Relaxed structures from a DFT study of the asymmetric 46.4° grain boundary (12 -11 5)/(16 -3 -5) (Σ29) in fluorite CoSi2

They can include metastable forms and reference structures, such as a clean host or a free molecule. Learned potentials proposed many of the starting structures, and made any amorphous part.

A form of the boundary (191 Co and 382 Si atoms), relaxed in r2SCAN:
573
Lattice="15.4973 0 0.0112 3.6464 15.5241 0.0119 -2.4959 1.3542 30.0962" pbc="T T T"
Si 8.648 3.885 0.098
Si 11.846 5.853 0.112
Si 13.698 13.594 0.13
Co 5.023 9.739 0.227
Si 13.205 0.082 0.331
Si 15.036 7.843 0.263
Co 8.221 11.742 0.279
Co 11.409 13.689 0.414
Si 0.913 2.055 0.452
Si 2.734 9.831 0.503
Co 10.934 0.131 0.629
Si 4.107 4.044 0.639
Co 14.126 2.152 0.743
Si 5.941 11.81 0.67
Si 9.133 13.797 0.755
Si 8.659 0.225 0.936
Co 1.823 4.116 0.909
Si 7.279 6.041 0.884
Si 10.474 7.977 0.888
Si 13.7 9.971 1.019
Si 11.848 2.203 1.106
Si 15.037 4.21 1.193
Co 5.014 6.106 1.193
Co 8.203 8.088 1.309
Co 11.404 10.043 1.268
Si 16.879 11.993 1.259
Si 2.725 6.174 1.381
Si 4.573 13.93 1.427
Si 4.133 0.392 1.568
Co 14.612 12.018 1.589
Si 5.918 8.179 1.668
Si 9.125 10.154 1.673
Co 17.793 14.042 1.734
Co 1.842 0.46 1.841
Si 7.282 2.408 1.754
Si 12.328 12.091 1.755
Si 10.456 4.319 1.908
Si 13.684 6.323 1.973
Co 5.014 2.476 2.089
Si 15.506 14.103 2.056
Si 15.044 0.585 2.151
Si 16.892 8.355 2.167
Si 2.726 2.547 2.325
Co 8.164 4.471 2.313
Co 11.367 6.383 2.303
Si 4.582 10.333 2.405
Co 14.622 8.414 2.47
Si 7.765 12.286 2.464
Si 5.877 4.546 2.641
Si 12.336 8.442 2.616
Si 10.966 14.269 2.591
Si 9.084 6.526 2.745
Co 2.267 10.445 2.694
Si 10.483 0.681 2.813
Si 13.673 2.7 2.909
Co 5.505 12.39 2.892
Co 8.717 14.303 2.985
Co 8.185 0.809 3.12
Si 1.392 4.678 3.077
Si 15.5 10.478 3.057
Si 3.224 12.492 3.162
Co 11.396 2.723 3.321
Si 6.436 14.444 3.261
Co 14.617 4.732 3.402
Si 4.581 6.674 3.379
Si 10.959 10.606 3.416
Si 5.904 0.868 3.46
Si 7.745 8.656 3.466
Si 9.115 2.847 3.618
Co 2.308 6.755 3.558
Si 12.32 4.801 3.666
Si 15.496 6.802 3.832
Si 14.211 12.602 3.777
Si 1.334 1.084 3.935
Co 5.499 8.765 3.914
Co 8.689 10.736 3.877
Co 11.894 12.656 3.915
Si 17.33 14.638 3.87
Si 3.218 8.881 4.017
Si 4.513 3.028 4.248
Si 6.41 10.848 4.315
Co 15.082 14.653 4.301
Co 14.572 1.171 4.353
Si 9.665 12.711 4.406
Si 12.797 14.737 4.443
Co 2.243 3.046 4.5
Si 7.653 5.035 4.457
Si 10.976 6.925 4.461
Si 14.207 8.908 4.678
Co 11.901 8.974 4.744
Si 12.296 1.19 4.771
Si 17.308 11.106 4.844
Si 15.523 3.252 4.945
Si 3.056 5.112 5.024
Co 5.367 5.114 4.964
Co 8.586 7.148 5.078
Si 9.657 9.131 5.11
Si 12.785 11.004 5.142
Si 5.193 13.071 5.057
Si 8.363 14.646 5.198
Si 7.683 1.336 5.258
Si 6.265 7.172 5.33
Co 2.833 13.19 5.343
Co 15.02 11.045 5.445
Co 6.248 15.358 5.41
Si 10.983 3.271 5.474
Si 14.09 5.346 5.491
Si 1.793 7.515 5.545
Co 5.225 1.293 5.676
Si 3.804 15.228 5.705
Co 8.629 3.409 5.793
Si 16.031 13.151 5.779
Co 11.914 5.295 5.876
Si 6.309 3.314 6.028
Si 9.64 5.415 5.984
Si 8.302 11.122 6.048
Co 15.101 7.303 6.059
Si 5.099 9.397 6.08
Si 11.626 13.165 6.071
Co 2.743 9.539 6.236
Si 3.113 1.944 6.331
Si 12.788 7.462 6.329
Si 14.108 1.625 6.454
Si 14.718 15.253 6.517
Si 15.97 9.35 6.62
Co 6.036 11.441 6.625
Si 3.658 11.573 6.641
Co 12.38 15.296 6.594
Co 1.691 3.838 6.711
Si 11.416 9.601 6.793
Co 9.439 13.16 6.778
Si 10.084 15.354 6.873
Si 9.564 1.779 6.95
Co 11.94 1.844 7.188
Si 7.909 7.16 7.231
Si 3.563 7.813 7.201
Si 5.299 5.456 7.267
Co 9.024 9.164 7.334
Co 12.783 11.477 7.297
Si 1.781 6.008 7.389
Si 17.867 14.096 7.43
Si 5.493 14.921 7.427
Si 7.363 13.115 7.494
Si 15.182 4.879 7.56
Si 14.976 11.635 7.719
Si 11.156 5.999 7.806
Co 7.661 15.487 7.792
Co 0.051 0.651 7.916
Co 5.649 7.692 7.896
Si 13.335 13.625 7.853
Si 12.543 3.953 8.012
Si 8.946 4.576 8.052
Si 6.771 9.703 8.088
Co 15.674 13.793 8.098
Si 3.282 4.097 8.217
Si 5.031 12.713 8.185
Si 6.636 3.538 8.347
Co 11.703 8.054 8.313
Si 2.389 10.387 8.348
Si 10.988 12.312 8.295
Co 15.42 7.122 8.426
Si 0.789 2.803 8.55
Si 8.835 11.175 8.477
Co 11.21 14.529 8.639
Co 3.602 6.318 8.785
Si 13.828 1.741 8.938
Si 4.419 2.017 8.864
Si 10.54 2.517 8.924
Co 7.154 5.733 8.854
Si 12.187 10.165 9.032
Co 2.983 12.582 9.023
Si 8.218 1.139 9.133
Si 15.755 9.235 9.069
Co 6.766 11.782 9.291
Si 15.449 15.835 9.263
Si 2.088 0.783 9.359
Si 10.007 8.987 9.404
Co 14.387 3.876 9.454
Co 10.738 4.621 9.478
Si 3.928 8.484 9.498
Si 13.586 8.051 9.563
Co 16.249 11.55 9.627
Si 9.394 15.457 9.582
Si 7.789 7.744 9.67
Si 1.691 7.181 9.844
Si 3.476 14.901 9.798
Co 2.628 2.862 10.026
Si 7.187 14.12 10.001
Co 6.359 2.147 10.06
Co 14.092 10.336 10.084
Co 10.387 11.118 10.062
Si 13.039 14.586 10.051
Si 5.414 6.436 10.168
Si 11.268 6.784 10.161
Si 16.783 13.767 10.171
Si 14.912 5.955 10.293
Co 5.942 8.768 10.366
Co 2.129 9.45 10.386
Si 8.94 5.578 10.494
Co 10.019 1.128 10.566
Si 3.071 5.048 10.642
Si 4.877 12.8 10.566
Si 10.801 13.335 10.561
Si 6.738 4.31 10.843
Si 12.649 4.688 10.776
Si 14.43 12.424 10.85
Co 17.181 15.914 10.81
Si 8.499 12.037 10.94
Si 0.747 3.822 10.978
Si 2.678 11.579 11.109
Co 5.353 14.955 11.118
Co 9.437 7.708 11.161
Si 10.391 3.324 11.33
Si 4.511 2.978 11.363
Co 13.132 6.85 11.444
Si 6.314 10.779 11.378
Si 12.25 11.155 11.355
Si 14.01 2.574 11.45
Co 8.925 14.234 11.454
Si 8.123 2.077 11.632
Si 15.839 10.263 11.62
Co 1.245 5.968 11.687
Si 4.031 9.484 11.797
Si 2.158 1.614 11.867
Si 9.919 9.845 11.861
Co 12.687 13.347 11.868
Si 11.784 1.25 12.039
Co 4.95 5.177 11.985
Si 13.58 9.025 12.008
Si 5.842 0.874 12.066
Si 7.598 8.658 12.144
Co 16.309 12.495 12.064
Si 3.524 15.914 12.245
Co 8.529 4.246 12.284
Si 1.701 8.147 12.301
Co 4.487 11.626 12.447
Si 5.396 7.362 12.547
Si 13.136 15.512 12.517
Co 12.234 3.414 12.649
Si 11.307 7.732 12.552
Si 7.147 15.086 12.617
Si 16.762 14.667 12.748
Si 14.949 6.864 12.828
Co 8.08 10.802 12.817
Co 0.331 2.557 12.867
Si 10.796 14.237 12.929
Si 9.008 6.41 12.985
Si 3.089 6.019 13.08
Si 4.913 13.807 13.094
Co 4.026 1.726 13.214
Co 11.788 9.894 13.168
Si 12.671 5.577 13.299
Si 14.513 13.368 13.289
Si 6.741 5.167 13.42
Co 15.389 9.048 13.433
Si 8.554 12.98 13.402
Co 7.632 0.865 13.527
Si 2.631 12.528 13.528
Si 0.793 4.716 13.555
Co 3.573 8.219 13.62
Si 10.378 4.298 13.723
Si 12.215 12.087 13.766
Si 4.467 3.895 13.857
Si 6.274 11.711 13.883
Co 14.963 15.524 13.903
Si 14.046 3.449 14.047
Co 7.171 7.369 13.984
Si 15.847 11.247 14.023
Co 3.072 14.69 14.146
Si 8.108 3.014 14.193
Si 9.931 10.801 14.233
Si 2.167 2.602 14.299
Si 4.001 10.384 14.33
Co 10.833 6.463 14.383
Si 11.778 2.167 14.528
Co 6.734 13.861 14.505
Si 13.593 9.933 14.583
Si 5.827 1.746 14.655
Co 14.497 5.613 14.706
Si 7.669 9.515 14.68
Si -0.112 1.327 14.784
Si 1.749 9.095 14.784
Co 10.381 12.987 14.803
Co 2.623 4.77 14.948
Si 9.46 0.875 14.978
Si 11.308 8.632 15.015
Si 5.362 8.264 15.082
Co 14.046 12.127 15.15
Si 7.21 16.022 15.119
Co 6.288 3.909 15.294
Si 14.921 7.801 15.313
Si 16.781 15.569 15.313
Si 9.001 7.381 15.417
Co 2.173 11.283 15.391
Si 10.842 15.15 15.442
Si 3.076 6.963 15.514
Co 9.936 3.035 15.592
Si 4.892 14.729 15.569
Co 5.836 10.434 15.714
Si 12.668 6.512 15.767
Si 14.502 14.294 15.798
Si 6.739 6.096 15.864
Si 8.562 13.882 15.904
Co 13.597 2.207 15.951
Si 2.623 13.447 16.05
Si 0.823 5.649 16.074
Co 9.498 9.528 16.113
Co 1.706 1.372 16.194
Si 10.396 5.186 16.214
Si 12.202 13.001 16.24
Si 4.455 4.81 16.332
Si 6.291 12.598 16.374
Co 13.096 8.678 16.477
Si 15.877 12.18 16.542
Si 14.038 4.368 16.569
Co 9.037 16.032 16.57
Si 8.116 3.916 16.695
Co 1.281 7.849 16.665
Si 9.928 11.729 16.677
Si 2.157 3.528 16.809
Si 3.999 11.32 16.798
Co 4.882 7.002 16.929
Co 12.644 15.17 16.883
Si 11.756 3.089 17.003
Si 13.581 10.877 17.017
Si 7.662 10.486 17.112
Si 5.874 2.659 17.168
Co 16.338 14.339 17.23
Si -0.092 2.23 17.349
Co 8.59 6.094 17.28
Si 1.72 10.033 17.269
Co 4.435 13.483 17.448
Si 9.522 1.811 17.481
Si 5.363 9.164 17.545
Si 11.274 9.534 17.55
Si 3.533 1.384 17.58
Co 12.182 5.27 17.65
Si 14.968 8.749 17.797
Co 8.141 12.651 17.813
Si 13.146 0.983 17.853
Co 0.36 4.401 18.033
Si 9.072 8.239 17.953
Si 10.828 16.022 18.031
Si 3.09 7.871 18.089
Co 11.72 11.719 18.112
Si 4.886 15.647 18.058
Co 3.983 3.549 18.23
Si 6.751 7.051 18.236
Si 14.512 15.282 18.23
Si 12.639 7.413 18.3
Co 15.424 10.928 18.41
Si 0.83 6.633 18.477
Si 8.546 14.819 18.465
Co 7.745 2.662 18.643
Si 2.659 14.322 18.647
Si 4.42 5.742 18.742
Si 10.356 6.117 18.719
Co 3.538 10.047 18.653
Si 12.158 13.918 18.735
Si 6.278 13.572 18.768
Co 7.232 9.188 18.936
Co 11.316 1.942 18.979
Si 13.992 5.318 18.988
Si 15.923 13.075 19.119
Si 2.239 4.473 19.247
Si 8.17 4.859 19.157
Co -0.511 0.982 19.287
Si 4.02 12.208 19.321
Si 9.932 12.586 19.254
Si 5.868 3.561 19.536
Si 11.793 4.096 19.531
Si 13.599 11.848 19.455
Co 6.651 15.768 19.531
Si 7.729 11.319 19.603
Co 14.54 7.446 19.712
Co 10.728 8.128 19.731
Si 1.757 10.941 19.804
Si -0.114 3.129 19.926
Si 5.402 10.112 19.936
Si 11.256 10.46 19.929
Si 3.63 2.31 20.046
Co 6.283 5.778 20.035
Co 2.577 6.56 20.013
Co 10.311 14.749 20.038
Si 9.482 2.777 20.096
Co 14.041 14.034 20.071
Si 13.193 1.995 20.3
Si 14.978 9.715 20.253
Si 8.881 9.153 20.427
Si 7.276 1.439 20.515
Co 0.42 5.346 20.47
Si 3.083 8.845 20.535
Si 12.742 8.412 20.599
Co 5.932 12.276 20.619
Co 2.282 13.021 20.643
Si 6.662 7.909 20.693
Si 14.582 16.113 20.738
Si 1.22 1.061 20.835
Co 9.904 5.115 20.806
Si 0.915 7.661 21.029
Si 8.451 15.757 20.964
Co 13.686 4.314 21.074
Si 4.483 6.731 21.065
Co 9.515 11.164 21.244
Si 6.129 14.379 21.174
Si 12.251 14.879 21.233
Si 2.841 15.155 21.159
Co 13.068 10.579 21.312
Co 5.46 2.367 21.459
Si 15.88 14.093 21.548
Si 7.835 5.722 21.62
Si 14.281 6.509 21.749
Co 1.25 9.774 21.672
Si 10.034 13.358 21.75
Si 5.681 4.584 21.802
Co 4.966 8.842 21.784
Si 11.639 4.183 21.912
Si 13.387 12.8 21.88
Co 0.996 3.103 21.999
Si 9.899 7.193 22.01
Si 7.724 12.32 22.045
Si 4.126 12.943 22.085
Si 3.334 3.271 22.244
Co 11.02 9.204 22.201
Co 16.618 16.245 22.181
Co 9.009 1.409 22.305
Si 5.513 10.898 22.291
Si 1.694 5.261 22.378
Si 1.487 12.017 22.537
Si 9.306 3.781 22.604
Si 11.176 1.976 22.67
Si -1.198 2.8 22.667
Si 14.889 10.888 22.708
Co 3.886 5.419 22.801
Co 7.646 7.732 22.763
Si 11.371 11.44 22.83
Si 13.107 9.083 22.896
Si 8.761 9.736 22.866
Co 4.729 15.052 22.909
Si 7.105 15.117 23.147
Si 6.585 1.542 23.224
Co 7.23 3.736 23.319
Si 5.253 7.295 23.305
Co 14.978 13.058 23.386
Co 4.289 1.6 23.503
Si 13.011 5.324 23.456
Co 10.634 5.455 23.473
Si 0.7 7.547 23.478
Si 1.951 1.643 23.581
Si 2.561 15.272 23.643
Si 3.881 9.435 23.768
Si 13.556 14.952 23.767
Co 13.926 7.357 23.861
Si 5.043 3.732 24.026
Si 8.368 5.774 24.049
Si 11.57 7.5 24.018
Co 1.569 9.594 24.038
Si 7.029 11.481 24.113
Si 10.361 13.582 24.069
Co 4.755 11.601 24.221
Si 0.639 3.745 24.318
Co 8.041 13.488 24.305
Si 12.865 1.668 24.392
Co 11.445 15.604 24.421
Si 14.876 9.382 24.552
Si 2.579 11.551 24.607
Si 5.686 13.625 24.623
Co 10.421 1.538 24.687
Co 1.649 5.851 24.652
Co 13.837 3.706 24.755
Si 10.404 9.724 24.767
Si 8.986 15.56 24.839
Si 8.307 2.251 24.899
Si 11.476 3.825 25.04
Si 3.884 5.892 24.955
Si 7.013 7.765 24.988
Co 8.083 9.749 25.019
Co 11.303 11.783 25.133
Si 13.613 11.785 25.073
Si 1.147 13.644 25.152
Si -0.638 5.79 25.253
Si 4.373 15.706 25.326
Co 4.769 7.923 25.353
Si 2.462 7.988 25.419
Si 5.693 9.971 25.636
Si 9.016 11.861 25.64
Co 14.426 13.85 25.597
Si 3.872 2.159 25.654
Si 7.004 4.185 25.691
Co 2.097 15.725 25.744
Co 1.588 2.244 25.796
Si 10.259 6.048 25.782
Si 12.156 13.869 25.849
Si 13.452 8.015 26.08
Si -0.661 2.258 26.227
Co 4.776 4.24 26.182
Co 7.98 6.161 26.22
Co 11.17 8.131 26.183
Si 15.335 15.813 26.162
Si 2.458 4.294 26.32
Si 1.174 10.094 26.265
Si 4.35 12.095 26.431
Co 14.362 10.141 26.54
Si 7.554 14.049 26.479
Si 8.924 8.24 26.632
Si 10.765 16.028 26.638
Si 5.71 6.29 26.682
Si 12.088 10.222 26.718
Co 2.052 12.164 26.695
Si 10.234 2.452 26.837
Co 5.273 14.173 26.776
Si 13.446 4.405 26.935
Si 1.17 6.418 27.04
Si 15.278 12.218 27.02
Co 8.485 16.087 26.978
Co 7.953 2.593 27.112
Co 11.164 4.507 27.205
Si 2.996 14.196 27.188
Si 6.186 16.215 27.284
Co 14.403 6.451 27.403
Si 7.585 10.37 27.352
Si 5.703 2.627 27.506
Si 4.334 8.454 27.481
Si 10.792 12.35 27.456
Si 8.904 4.611 27.633
Co 2.048 8.483 27.627
Si 12.087 6.564 27.692
Co 5.303 10.513 27.794
Co 8.505 12.425 27.784
Si 13.944 14.349 27.773
Si -0.223 8.542 27.93
Si 1.625 16.312 27.946
Si 1.163 2.794 28.042
Co 11.655 14.42 28.009
Si 2.986 10.573 28.124
Si 6.213 12.577 28.189
Si 4.341 4.805 28.342
Si 9.388 14.488 28.344
Co 14.827 16.436 28.256
Co -1.124 2.855 28.364
Si 7.545 6.743 28.424
Si 10.752 8.717 28.429
Co 2.057 4.878 28.508
Si 12.536 16.504 28.529
Si 12.097 2.966 28.67
Si 13.944 10.722 28.716
Si -0.209 4.904 28.838
Co 5.266 6.854 28.829
Co 8.467 8.808 28.788
Co 11.656 10.79 28.904
Si 1.632 12.686 28.904
Si 4.822 14.694 28.991
Si 2.969 6.925 29.078
Si 6.195 8.919 29.209
Si 9.39 10.856 29.213
Co 14.847 12.78 29.188
Si 8.011 16.671 29.161
Si 7.536 3.1 29.342
Si 10.729 5.086 29.427
Co 2.544 14.745 29.354
Si 12.563 12.852 29.458
Co 5.736 16.765 29.468
Si 13.935 7.065 29.594
Si 15.757 14.842 29.646
Co 5.26 3.208 29.683
Co 8.449 5.154 29.818
Si 1.634 9.053 29.834
Si 3.464 16.815 29.766
Co 11.646 7.158 29.87
Si 2.972 3.302 29.967
Si 4.823 11.044 29.985
Si 8.022 13.012 29.999
Co -0.673 9.116 30.096
